Relaxed surfaces of HfTa2C3 (Immm)

Miller indices refer to the conventional cell with roughly a = 3.2 Å, b = 4.5 Å, c = 9.6 Å. A slab's termination, or an adsorbate's site, needn't be the most stable one. Unless it was free, the lattice is the bulk crystal's, which may come from another functional.

A (010) slab (15 C, 5 Hf and 10 Ta atoms), relaxed in r2SCAN:
30
Lattice="3.1923 0 0 0 9.5832 0 0 0 24.021" pbc="T T F"
Hf 0 0 7.519
C 1.596 1.662 7.48
C 1.596 4.792 7.46
C 1.596 7.921 7.48
Ta 0 3.218 7.665
Ta 0 6.365 7.665
C 0 0 9.704
C 0 3.158 9.748
C 0 6.425 9.748
Ta 1.596 1.556 9.784
Hf 1.596 4.792 9.801
Ta 1.596 8.027 9.784
Hf 0 0 12.011
C 1.596 1.629 12.011
Ta 0 3.203 12.011
C 1.596 4.792 12.011
Ta 0 6.38 12.011
C 1.596 7.954 12.011
Ta 1.596 1.556 14.237
Hf 1.596 4.792 14.22
Ta 1.596 8.027 14.237
C 0 0 14.317
C 0 3.158 14.273
C 0 6.425 14.273
Ta 0 3.218 16.356
Ta 0 6.365 16.356
Hf 0 0 16.502
C 1.596 1.662 16.541
C 1.596 7.921 16.541
C 1.596 4.792 16.561

A (103) slab (15 C, 5 Hf and 10 Ta atoms), relaxed in r2SCAN:
30
Lattice="4.5105 0 0 -2.2553 6.7741 0 0 0 24.0793" pbc="T T F"
C 0 2.273 7.506
C 2.255 4.55 7.521
C 0 6.733 7.486
Hf 2.255 2.269 7.553
Ta 0 4.519 7.676
Ta 2.255 6.764 7.693
C 0 4.497 9.748
Hf 2.255 0.033 9.832
Ta 0 2.247 9.805
C 2.255 2.294 9.763
Ta 2.255 4.51 9.827
C -2.255 6.773 9.774
Ta 0 0.012 11.974
C 0 2.247 12.017
Hf 0 4.522 12.04
C 2.255 4.522 12.04
C 2.255 0.023 12.063
Ta 2.255 2.258 12.106
Hf 0 2.237 14.247
Ta 2.255 0.023 14.274
C 2.255 2.271 14.305
C 0 4.547 14.332
Ta 2.255 4.533 14.253
C 2.255 6.75 14.316
Ta 2.255 2.28 16.386
Ta 0 4.525 16.403
Hf 0 0.001 16.526
C 0 2.311 16.593
C 2.255 4.494 16.559
C 0 6.771 16.573
